Relaxed structures from a DFT study of Zn on Ga's site at the extrinsic stacking fault on (0001) in GaN (P63mc)

They can include metastable forms and reference structures, such as a clean host or a free molecule. Learned potentials proposed many of the starting structures, and made any amorphous part.

A guest at one site (Ga131N132Zn, charge -1), relaxed in r2SCAN:
264
Lattice="9.551 -5.5143 0 0 11.0286 0 0 0 28.5262" pbc="T T T"
N 4.776 -2.757 1.942
N 7.96 -2.757 1.941
N 0 0 1.942
N 3.184 0 1.942
N 6.368 0 1.942
N 1.592 2.757 1.942
N 4.776 2.757 1.941
N 7.959 2.757 1.942
N 0 5.514 1.942
N 3.184 5.514 1.942
N 6.368 5.514 1.942
N 1.592 8.272 1.941
Ga 6.368 -3.676 2.588
Ga 1.592 -0.919 2.588
Ga 4.776 -0.919 2.588
Ga 7.96 -0.919 2.588
Ga 0 1.838 2.588
Ga 3.184 1.838 2.588
Ga 6.367 1.838 2.588
Ga 1.592 4.595 2.588
Ga 4.776 4.595 2.588
Ga 7.96 4.595 2.588
Ga 0 7.352 2.588
Ga 3.184 7.352 2.588
N 6.368 -3.676 4.533
N 1.592 -0.919 4.534
N 4.776 -0.919 4.534
N 7.96 -0.92 4.533
N 0 1.838 4.534
N 3.184 1.838 4.534
N 6.367 1.838 4.533
N 1.592 4.595 4.534
N 4.776 4.595 4.533
N 7.959 4.595 4.534
N 0.001 7.353 4.533
N 3.184 7.353 4.533
Ga 4.776 -2.758 5.183
Ga 7.96 -2.757 5.185
Ga 0.001 0 5.185
Ga 3.184 0 5.185
Ga 6.368 0 5.183
Ga 1.592 2.757 5.185
Ga 4.775 2.757 5.185
Ga 7.959 2.756 5.183
Ga 0 5.515 5.183
Ga 3.184 5.515 5.183
Ga 6.367 5.514 5.183
Ga 1.592 8.272 5.185
N 7.96 -2.757 7.128
N 0 0 7.126
N 3.184 0 7.126
N 6.369 0 7.126
N 1.592 2.758 7.126
N 4.776 2.757 7.128
N 7.959 2.755 7.126
N -0.001 5.516 7.126
N 3.185 5.516 7.126
N 6.366 5.515 7.126
N 1.592 8.272 7.128
N 4.776 8.27 7.126
Ga 6.368 -3.677 7.781
Ga 1.592 -0.918 7.784
Ga 4.777 -0.92 7.777
Ga 7.96 -0.919 7.781
Ga 0.002 1.837 7.784
Ga 3.183 1.837 7.784
Ga 6.367 1.837 7.781
Ga 1.592 4.597 7.777
Ga 4.775 4.595 7.781
Ga 7.958 4.594 7.777
Ga 0 7.353 7.781
Ga 3.184 7.353 7.781
N 6.37 -3.678 9.724
N 1.592 -0.918 9.722
N 4.783 -0.923 9.712
N 7.962 -0.92 9.724
N 0.002 1.837 9.722
N 3.183 1.837 9.722
N 6.366 1.836 9.724
N 1.592 4.604 9.712
N 4.773 4.595 9.724
N 7.952 4.591 9.712
N -0.001 7.355 9.724
N 3.185 7.355 9.724
Ga 4.778 -2.755 10.373
Ga 7.965 -2.76 10.374
Ga 3.187 -0.002 10.386
Ga 6.367 -0.003 10.373
Ga 1.592 2.76 10.386
Ga 4.77 2.754 10.374
Ga 7.957 2.759 10.373
Ga 0.004 5.515 10.373
Ga 3.181 5.515 10.373
Ga 6.368 5.511 10.373
Ga 9.549 5.513 10.386
Ga 1.592 8.278 10.374
N 7.96 -2.757 12.321
N 3.24 -0.032 12.297
N 6.379 -0.002 12.321
N 9.548 0.011 12.321
N 7.952 2.749 12.321
N 1.592 2.822 12.297
N 4.775 2.757 12.321
N 3.188 5.525 12.321
N 6.356 5.512 12.321
N 9.495 5.482 12.297
N 1.592 8.272 12.321
N 4.784 8.263 12.321
Ga 3.187 -1.824 12.954
Ga 6.37 -1.84 12.958
Zn 1.592 0.919 12.961
Ga 4.765 0.909 12.954
Ga 7.96 0.919 12.96
Ga 0.014 3.672 12.954
Ga 3.17 3.672 12.954
Ga 6.365 3.675 12.958
Ga 9.548 3.691 12.954
Ga 1.592 6.436 12.958
Ga 4.776 6.433 12.96
Ga 7.97 6.423 12.954
N 7.958 -4.593 14.918
N 6.366 -1.837 14.917
N 9.549 -1.838 14.918
N 4.778 0.921 14.918
N 7.959 0.919 14.92
N 3.187 3.677 14.918
N 6.369 3.677 14.917
N 1.592 6.432 14.917
N 4.776 6.433 14.92
N 0.001 9.188 14.918
N 3.183 9.188 14.918
N 1.592 0.919 14.99
Ga 6.37 -3.676 15.55
Ga 1.592 -0.904 15.55
Ga 4.771 -0.916 15.547
Ga 7.961 -0.921 15.55
Ga 0.013 1.83 15.55
Ga 3.171 1.83 15.55
Ga 6.365 1.838 15.55
Ga 1.592 4.59 15.547
Ga 4.774 4.593 15.55
Ga 7.964 4.598 15.547
Ga 0.001 7.355 15.55
Ga 3.183 7.355 15.55
N 6.366 -3.675 17.513
N 9.543 -3.672 17.525
N 4.775 -0.918 17.512
N 7.957 -0.918 17.513
N 3.192 1.843 17.525
N 6.369 1.84 17.513
N 1.592 4.594 17.512
N 4.778 4.596 17.513
N 7.961 4.596 17.512
N 0.001 7.35 17.513
N 3.183 7.35 17.513
N 1.592 10.1 17.525
Ga 4.774 -2.756 18.145
Ga 7.957 -2.756 18.15
Ga 0.003 0.002 18.146
Ga 3.181 0.002 18.146
Ga 6.366 0.001 18.145
Ga 1.592 2.753 18.146
Ga 7.961 2.758 18.145
Ga 0 5.512 18.145
Ga 3.184 5.512 18.145
Ga 6.369 5.516 18.145
Ga 4.778 2.758 18.15
Ga 1.592 8.269 18.15
N 4.775 -2.757 20.105
N 7.957 -2.756 20.11
N 0 0 20.108
N 3.184 0 20.108
N 6.367 0.001 20.105
N 1.592 2.757 20.108
N 4.778 2.759 20.11
N 7.96 2.757 20.105
N 0 5.513 20.105
N 3.184 5.513 20.105
N 6.368 5.515 20.105
N 1.592 8.268 20.11
Ga 6.366 -3.676 20.739
Ga 1.592 -0.92 20.737
Ga 4.775 -0.919 20.738
Ga 7.958 -0.918 20.739
Ga 0 1.838 20.737
Ga 3.185 1.838 20.737
Ga 6.369 1.838 20.739
Ga 1.592 4.594 20.738
Ga 4.777 4.596 20.739
Ga 7.96 4.595 20.738
Ga 0 7.351 20.739
Ga 3.184 7.351 20.739
N 6.367 -3.676 22.696
N 1.592 -0.919 22.696
N 4.776 -0.919 22.696
N 7.959 -0.919 22.696
N 0 1.838 22.696
N 3.184 1.838 22.696
N 6.368 1.838 22.696
N 1.592 4.596 22.696
N 4.776 4.596 22.696
N 7.959 4.595 22.696
N 0 7.352 22.696
N 3.184 7.352 22.696
Ga 4.776 -2.757 23.332
Ga 7.959 -2.757 23.331
Ga 0 0 23.331
Ga 3.184 0 23.331
Ga 6.368 0 23.332
Ga 1.592 2.757 23.331
Ga 4.776 2.757 23.331
Ga 7.96 2.757 23.332
Ga 0 5.514 23.332
Ga 3.184 5.514 23.332
Ga 6.368 5.514 23.332
Ga 1.592 8.271 23.331
N 4.776 -2.757 25.286
N 7.959 -2.757 25.286
N 0 0 25.285
N 3.184 0 25.285
N 6.368 0 25.286
N 1.592 2.757 25.285
N 4.776 2.757 25.286
N 7.96 2.757 25.286
N 0 5.514 25.286
N 3.184 5.514 25.286
N 6.368 5.514 25.286
N 1.592 8.271 25.286
Ga 6.368 -3.676 25.925
Ga 1.592 -0.919 25.925
Ga 4.776 -0.919 25.925
Ga 7.959 -0.919 25.925
Ga 0 1.838 25.925
Ga 3.184 1.838 25.925
Ga 6.368 1.838 25.925
Ga 1.592 4.595 25.925
Ga 4.776 4.595 25.925
Ga 7.96 4.595 25.925
Ga 0 7.352 25.925
Ga 3.184 7.352 25.925
N 6.368 -3.676 27.877
N 1.592 -0.919 27.876
N 4.776 -0.919 27.877
N 7.96 -0.919 27.877
N 0 1.838 27.876
N 3.184 1.838 27.876
N 6.368 1.838 27.877
N 1.592 4.595 27.877
N 4.776 4.595 27.877
N 7.96 4.595 27.877
N 0 7.352 27.877
N 3.184 7.352 27.877
Ga 4.776 -2.757 28.519
Ga 7.96 -2.757 28.519
Ga 0 0 28.519
Ga 3.184 0 28.519
Ga 6.368 0 28.519
Ga 1.592 2.757 28.519
Ga 4.776 2.757 28.519
Ga 7.959 2.757 28.519
Ga 0 5.514 28.519
Ga 3.184 5.514 28.519
Ga 6.368 5.514 28.519
Ga 1.592 8.271 28.519

A guest at one site (Ga131N132Zn, charge -1), relaxed in r2SCAN:
264
Lattice="9.551 -5.5143 0 0 11.0286 0 0 0 28.5262" pbc="T T T"
N 4.776 -2.758 1.943
N 7.96 -2.758 1.943
N 0.001 0 1.943
N 3.184 0 1.942
N 6.368 -0.001 1.943
N 1.593 2.757 1.942
N 4.776 2.757 1.942
N 7.96 2.757 1.943
N 0.001 5.514 1.943
N 3.184 5.514 1.943
N 6.368 5.514 1.943
N 1.593 8.271 1.943
Ga 6.368 -3.677 2.586
Ga 1.593 -0.919 2.586
Ga 4.776 -0.919 2.586
Ga 7.96 -0.92 2.586
Ga 0.001 1.838 2.586
Ga 3.184 1.838 2.585
Ga 6.368 1.838 2.586
Ga 1.593 4.595 2.586
Ga 4.776 4.595 2.586
Ga 7.96 4.595 2.586
Ga 0.001 7.352 2.586
Ga 3.184 7.352 2.586
N 6.368 -3.677 4.534
N 1.593 -0.919 4.534
N 4.776 -0.919 4.534
N 7.96 -0.92 4.535
N 0.001 1.837 4.534
N 3.184 1.838 4.534
N 6.368 1.837 4.534
N 1.593 4.595 4.534
N 4.776 4.595 4.534
N 7.96 4.595 4.535
N 0.001 7.352 4.534
N 3.184 7.352 4.535
Ga 4.777 -2.758 5.181
Ga 7.96 -2.758 5.181
Ga 0.001 -0.001 5.181
Ga 3.184 0 5.181
Ga 6.368 -0.001 5.181
Ga 1.593 2.757 5.181
Ga 4.776 2.757 5.181
Ga 7.96 2.756 5.181
Ga 0.001 5.514 5.181
Ga 3.184 5.514 5.181
Ga 6.368 5.514 5.181
Ga 1.592 8.271 5.181
N 4.777 -2.757 7.127
N 7.96 -2.758 7.127
N 0 -0.001 7.127
N 3.184 0 7.126
N 6.369 -0.001 7.127
N 1.593 2.757 7.126
N 4.776 2.757 7.126
N 7.96 2.756 7.127
N 0.001 5.514 7.127
N 3.184 5.514 7.127
N 6.368 5.514 7.127
N 1.592 8.271 7.127
Ga 6.368 -3.677 7.778
Ga 1.593 -0.919 7.777
Ga 4.776 -0.919 7.777
Ga 7.961 -0.92 7.776
Ga 0.001 1.838 7.777
Ga 3.184 1.838 7.778
Ga 6.368 1.838 7.777
Ga 1.593 4.594 7.777
Ga 4.776 4.594 7.777
Ga 7.959 4.594 7.776
Ga 0.001 7.352 7.778
Ga 3.184 7.353 7.776
N 6.368 -3.677 9.723
N 1.593 -0.919 9.72
N 4.776 -0.919 9.72
N 7.963 -0.921 9.719
N 0.001 1.837 9.72
N 3.184 1.838 9.72
N 6.368 1.837 9.72
N 1.593 4.595 9.72
N 4.776 4.595 9.72
N 7.957 4.593 9.719
N 0.001 7.352 9.723
N 3.184 7.355 9.719
Ga 4.776 -2.756 10.372
Ga 7.962 -2.758 10.372
Ga 3.184 0.001 10.375
Ga 6.37 -0.002 10.369
Ga 1.594 2.756 10.375
Ga 4.775 2.756 10.375
Ga 7.958 2.756 10.372
Ga 0.002 5.513 10.372
Ga 3.184 5.516 10.369
Ga 6.367 5.513 10.372
Ga 9.55 5.513 10.369
Ga 1.593 8.273 10.372
N 4.777 -2.755 12.317
N 7.962 -2.76 12.317
N 3.184 0.001 12.315
N 6.376 -0.005 12.305
N 1.594 2.756 12.315
N 4.775 2.756 12.315
N 7.958 2.755 12.317
N 0.004 5.513 12.317
N 3.184 5.522 12.305
N 6.365 5.513 12.317
N 9.544 5.51 12.305
N 1.592 8.274 12.317
Ga 3.184 -1.832 12.97
Ga 6.371 -1.836 12.968
Ga 1.59 0.917 12.981
Ga 4.779 0.917 12.981
Ga 7.959 0.915 12.968
Ga 0.006 3.672 12.97
Ga 3.184 3.679 12.981
Ga 6.362 3.672 12.97
Ga 9.549 3.678 12.968
Ga 1.596 6.434 12.968
Ga 4.773 6.434 12.968
Ga 7.961 6.429 12.968
N 3.184 -1.838 14.917
N 6.376 -1.847 14.916
N 1.537 0.886 14.892
N 4.832 0.886 14.892
N 7.971 0.916 14.916
N 0.001 3.675 14.917
N 3.184 3.74 14.892
N 6.367 3.675 14.917
N 9.544 3.667 14.916
N 1.589 6.444 14.916
N 4.78 6.444 14.916
N 7.949 6.43 14.916
Ga 1.589 -0.905 15.549
Ga 4.78 -0.905 15.549
Ga 0.011 1.827 15.549
Ga 6.357 1.827 15.549
Ga 1.607 4.591 15.549
Ga 4.762 4.591 15.549
Ga 6.368 -3.677 15.556
Ga 7.963 -0.921 15.554
Zn 3.184 1.838 15.557
Ga 7.957 4.593 15.554
Ga 0.001 7.352 15.556
Ga 3.184 7.355 15.554
N 6.368 -3.677 17.515
N 9.55 -3.675 17.513
N 4.776 -0.922 17.513
N 7.959 -0.919 17.513
N 6.37 1.839 17.513
N 1.59 4.596 17.513
N 4.779 4.596 17.513
N 7.961 4.596 17.513
N 0.001 7.352 17.515
N 3.184 7.35 17.513
N 1.593 10.107 17.513
N 3.184 1.838 17.587
Ga 4.775 -2.755 18.146
Ga 7.962 -2.758 18.146
Ga 0.005 0.002 18.145
Ga 3.184 0.014 18.146
Ga 6.363 0.002 18.145
Ga 1.605 2.75 18.146
Ga 4.764 2.75 18.146
Ga 7.957 2.756 18.146
Ga 0.002 5.512 18.146
Ga 3.184 5.509 18.145
Ga 6.366 5.512 18.146
Ga 1.593 8.274 18.146
N 7.958 -2.757 20.107
N 0.001 0 20.107
N 3.184 -0.01 20.118
N 6.368 0 20.107
N 1.584 2.761 20.118
N 4.784 2.761 20.118
N 7.961 2.757 20.107
N -0.001 5.515 20.107
N 3.184 5.513 20.107
N 6.369 5.515 20.107
N 1.592 8.269 20.107
N 4.776 8.269 20.107
Ga 6.368 -3.677 20.737
Ga 1.593 -0.92 20.74
Ga 4.775 -0.92 20.74
Ga 7.959 -0.919 20.737
Ga 0 1.839 20.74
Ga 3.184 1.838 20.726
Ga 6.368 1.839 20.74
Ga 1.591 4.594 20.74
Ga 4.777 4.594 20.74
Ga 7.961 4.595 20.737
Ga 0.001 7.352 20.737
Ga 3.184 7.351 20.737
N 6.368 -3.677 22.697
N 9.55 -3.678 22.7
N 4.778 -0.921 22.7
N 7.96 -0.92 22.697
N 3.184 1.838 22.694
N 6.37 1.837 22.7
N 1.592 4.597 22.7
N 4.776 4.597 22.7
N 7.959 4.595 22.697
N 0.001 7.352 22.697
N 3.184 7.352 22.697
N 1.591 10.108 22.7
Ga 4.776 -2.758 23.331
Ga 7.96 -2.758 23.331
Ga 0 -0.001 23.331
Ga 3.184 0.001 23.327
Ga 6.369 -0.001 23.331
Ga 1.594 2.756 23.327
Ga 4.775 2.756 23.327
Ga 7.96 2.757 23.331
Ga 0 5.514 23.331
Ga 3.184 5.515 23.331
Ga 6.368 5.514 23.331
Ga 1.592 8.271 23.331
N 4.776 -2.758 25.288
N 7.959 -2.757 25.288
N 0 -0.001 25.289
N 3.184 -0.001 25.286
N 6.368 -0.001 25.289
N 1.592 2.757 25.286
N 4.776 2.757 25.286
N 7.96 2.757 25.288
N 0 5.514 25.288
N 3.184 5.514 25.289
N 6.368 5.514 25.288
N 1.593 8.271 25.288
Ga 6.368 -3.677 25.924
Ga 1.593 -0.919 25.923
Ga 4.776 -0.919 25.923
Ga 7.96 -0.919 25.924
Ga 0.001 1.838 25.923
Ga 3.184 1.838 25.922
Ga 6.368 1.838 25.923
Ga 1.592 4.594 25.923
Ga 4.776 4.594 25.923
Ga 7.96 4.595 25.924
Ga 0.001 7.352 25.924
Ga 3.184 7.352 25.924
N 6.368 -3.677 27.879
N 1.593 -0.919 27.878
N 4.776 -0.919 27.878
N 7.96 -0.92 27.879
N 0.001 1.838 27.878
N 3.184 1.838 27.877
N 6.368 1.838 27.878
N 1.592 4.595 27.878
N 4.776 4.595 27.878
N 7.96 4.595 27.879
N 0.001 7.352 27.879
N 3.184 7.352 27.879
Ga 4.776 -2.757 28.517
Ga 7.96 -2.758 28.517
Ga 0.001 0 28.517
Ga 3.184 0 28.517
Ga 6.368 0 28.517
Ga 1.593 2.757 28.517
Ga 4.776 2.757 28.517
Ga 7.96 2.757 28.517
Ga 0.001 5.514 28.517
Ga 3.184 5.514 28.517
Ga 6.368 5.514 28.517
Ga 1.593 8.271 28.517

A guest at one site (Ga131N132Zn, charge -1), relaxed in r2SCAN:
264
Lattice="9.551 -5.5143 0 0 11.0286 0 0 0 28.5262" pbc="T T T"
N 4.775 -2.757 1.94
N 7.959 -2.757 1.941
N 0 0 1.94
N 3.183 0 1.941
N 6.367 0 1.941
N 1.591 2.757 1.941
N 4.775 2.757 1.94
N 7.959 2.757 1.941
N 0 5.514 1.94
N 3.183 5.514 1.941
N 6.367 5.514 1.941
N 1.592 8.271 1.941
Ga 6.367 -3.676 2.591
Ga 1.591 -0.919 2.592
Ga 4.775 -0.919 2.591
Ga 7.959 -0.919 2.591
Ga 0 1.837 2.592
Ga 3.184 1.838 2.591
Ga 6.367 1.838 2.591
Ga 1.591 4.595 2.591
Ga 4.775 4.595 2.591
Ga 7.959 4.595 2.592
Ga 0 7.352 2.591
Ga 3.184 7.352 2.591
N 6.366 -3.676 4.532
N 1.591 -0.919 4.534
N 4.776 -0.92 4.534
N 7.959 -0.918 4.534
N 0 1.838 4.534
N 3.184 1.839 4.532
N 6.366 1.838 4.534
N 1.591 4.596 4.534
N 4.775 4.594 4.534
N 7.959 4.595 4.534
N 0 7.351 4.532
N 3.184 7.352 4.534
Ga 4.775 -2.757 5.188
Ga 7.959 -2.758 5.186
Ga 0 0 5.194
Ga 3.183 0 5.186
Ga 6.367 0 5.188
Ga 1.592 2.757 5.186
Ga 4.775 2.757 5.188
Ga 7.959 2.757 5.186
Ga 0 5.514 5.188
Ga 3.183 5.514 5.188
Ga 6.367 5.515 5.186
Ga 1.591 8.271 5.186
N 4.773 -2.756 7.131
N 7.955 -2.756 7.123
N 0 0 7.13
N 3.187 0.003 7.123
N 6.367 0 7.13
N 1.596 2.759 7.123
N 4.777 2.758 7.131
N 7.96 2.753 7.123
N 0 5.512 7.131
N 3.184 5.514 7.13
N 6.364 5.517 7.123
N 1.591 8.267 7.123
Ga 6.369 -3.677 7.78
Ga 1.593 -0.92 7.795
Ga 4.773 -0.917 7.782
Ga 7.958 -0.922 7.782
Ga 0 1.839 7.795
Ga 3.182 1.837 7.78
Ga 6.37 1.839 7.782
Ga 1.593 4.592 7.782
Ga 4.778 4.597 7.782
Ga 7.958 4.594 7.795
Ga 0 7.354 7.78
Ga 3.181 7.353 7.782
N 6.367 -3.676 9.726
N 1.649 -0.952 9.704
N 4.787 -0.92 9.728
N 7.954 -0.909 9.728
N 3.184 1.838 9.726
N 6.361 1.829 9.728
N 0 1.904 9.704
N 1.597 4.605 9.728
N 4.764 4.594 9.728
N 7.902 4.562 9.704
N 3.19 7.343 9.728
N 0 7.352 9.726
Ga 4.777 -2.758 10.361
Ga 7.973 -2.762 10.358
Zn 0 0 10.375
Ga 3.172 -0.009 10.358
Ga 6.367 0 10.366
Ga 1.578 2.752 10.358
Ga 4.774 2.756 10.361
Ga 7.957 2.771 10.358
Ga 0 5.516 10.361
Ga 3.184 5.514 10.366
Ga 6.378 5.505 10.358
Ga 1.594 8.286 10.358
N 4.774 -2.756 12.321
N 7.956 -2.757 12.322
N 3.185 0.002 12.322
N 6.367 0 12.325
N 1.595 2.757 12.322
N 4.777 2.758 12.321
N 7.96 2.754 12.322
N 0 5.512 12.321
N 3.184 5.514 12.325
N 6.365 5.517 12.322
N 1.591 8.269 12.323
N 0 0 12.399
Ga 7.971 -4.603 12.956
Ga 3.179 -1.835 12.952
Ga 6.368 -1.841 12.954
Ga 1.579 0.912 12.956
Ga 4.773 0.919 12.954
Ga 7.961 0.921 12.954
Ga 0 3.67 12.952
Ga 3.182 3.674 12.954
Ga 6.372 3.679 12.952
Ga 1.59 6.435 12.954
Ga 4.778 6.433 12.954
Ga 0 9.205 12.956
N 7.951 -4.591 14.931
N 3.182 -1.837 14.916
N 6.364 -1.838 14.918
N 1.6 0.924 14.931
N 4.777 0.921 14.918
N 7.96 0.916 14.918
N 0 3.674 14.916
N 3.186 3.677 14.918
N 6.369 3.677 14.916
N 1.591 6.431 14.918
N 4.773 6.435 14.918
N 0 9.181 14.931
Ga 1.588 -0.917 15.55
Ga 4.773 -0.918 15.548
Ga 7.959 -0.922 15.548
Ga 0 1.834 15.55
Ga 6.369 1.839 15.548
Ga 1.592 4.593 15.548
Ga 4.777 4.596 15.548
Ga 7.962 4.597 15.55
Ga 3.181 7.353 15.548
Ga 6.365 -3.675 15.554
Ga 3.186 1.839 15.554
Ga 0 7.35 15.554
N 6.364 -3.674 17.516
N 1.592 -0.919 17.514
N 4.774 -0.918 17.511
N 7.958 -0.92 17.511
N 0 1.839 17.514
N 3.187 1.84 17.516
N 6.368 1.838 17.511
N 1.592 4.594 17.511
N 4.776 4.596 17.511
N 7.958 4.595 17.514
N 0 7.349 17.516
N 3.182 7.353 17.511
Ga 4.773 -2.756 18.148
Ga 7.958 -2.758 18.148
Ga 0 0 18.148
Ga 3.183 0.001 18.148
Ga 6.367 0 18.146
Ga 1.592 2.756 18.148
Ga 4.777 2.758 18.148
Ga 7.96 2.757 18.148
Ga 0 5.512 18.148
Ga 3.183 5.514 18.146
Ga 6.367 5.515 18.148
Ga 1.59 8.271 18.148
N 4.774 -2.757 20.105
N 7.958 -2.757 20.105
N 0 0 20.105
N 3.183 0 20.105
N 6.367 0 20.103
N 1.592 2.757 20.105
N 4.776 2.758 20.105
N 7.959 2.757 20.105
N 0 5.513 20.105
N 3.183 5.514 20.103
N 6.367 5.514 20.105
N 1.591 8.271 20.105
Ga 6.366 -3.676 20.739
Ga 1.591 -0.919 20.74
Ga 4.775 -0.919 20.74
Ga 7.958 -0.919 20.74
Ga 0 1.838 20.74
Ga 3.184 1.838 20.739
Ga 6.367 1.838 20.74
Ga 1.592 4.595 20.74
Ga 4.775 4.596 20.74
Ga 7.959 4.595 20.74
Ga 0 7.352 20.739
Ga 3.183 7.352 20.74
N 6.367 -3.676 22.694
N 1.591 -0.919 22.694
N 4.775 -0.919 22.694
N 7.959 -0.919 22.694
N 0 1.838 22.694
N 3.183 1.838 22.694
N 6.367 1.838 22.694
N 1.592 4.595 22.694
N 4.775 4.595 22.694
N 7.959 4.595 22.694
N 0 7.352 22.694
N 3.183 7.352 22.694
Ga 4.775 -2.757 23.333
Ga 7.959 -2.757 23.333
Ga -0.001 0 23.333
Ga 3.183 0 23.333
Ga 6.367 0 23.333
Ga 1.591 2.757 23.333
Ga 4.775 2.757 23.333
Ga 7.959 2.757 23.333
Ga -0.001 5.514 23.333
Ga 3.183 5.514 23.333
Ga 6.367 5.514 23.333
Ga 1.591 8.271 23.333
N 4.775 -2.757 25.284
N 7.959 -2.757 25.284
N -0.001 0 25.284
N 3.183 0 25.284
N 6.367 0 25.284
N 1.591 2.757 25.284
N 4.775 2.757 25.284
N 7.959 2.757 25.284
N -0.001 5.514 25.284
N 3.183 5.514 25.284
N 6.367 5.514 25.284
N 1.591 8.271 25.284
Ga 6.367 -3.676 25.927
Ga 1.591 -0.919 25.927
Ga 4.775 -0.919 25.927
Ga 7.959 -0.919 25.927
Ga 0 1.838 25.927
Ga 3.183 1.838 25.927
Ga 6.367 1.838 25.927
Ga 1.591 4.595 25.927
Ga 4.775 4.595 25.927
Ga 7.959 4.595 25.927
Ga 0 7.352 25.927
Ga 3.183 7.352 25.927
N 6.367 -3.676 27.875
N 1.591 -0.919 27.875
N 4.775 -0.919 27.875
N 7.959 -0.919 27.875
N 0 1.838 27.875
N 3.183 1.838 27.875
N 6.367 1.838 27.875
N 1.591 4.595 27.875
N 4.775 4.595 27.875
N 7.959 4.595 27.875
N 0 7.352 27.875
N 3.183 7.352 27.875
Ga 4.775 -2.757 28.522
Ga 7.959 -2.757 28.522
Ga 0 0 28.522
Ga 3.183 0 28.522
Ga 6.367 0 28.522
Ga 1.591 2.757 28.522
Ga 4.775 2.757 28.522
Ga 7.959 2.757 28.522
Ga 0 5.514 28.522
Ga 3.183 5.514 28.522
Ga 6.367 5.514 28.522
Ga 1.591 8.271 28.522
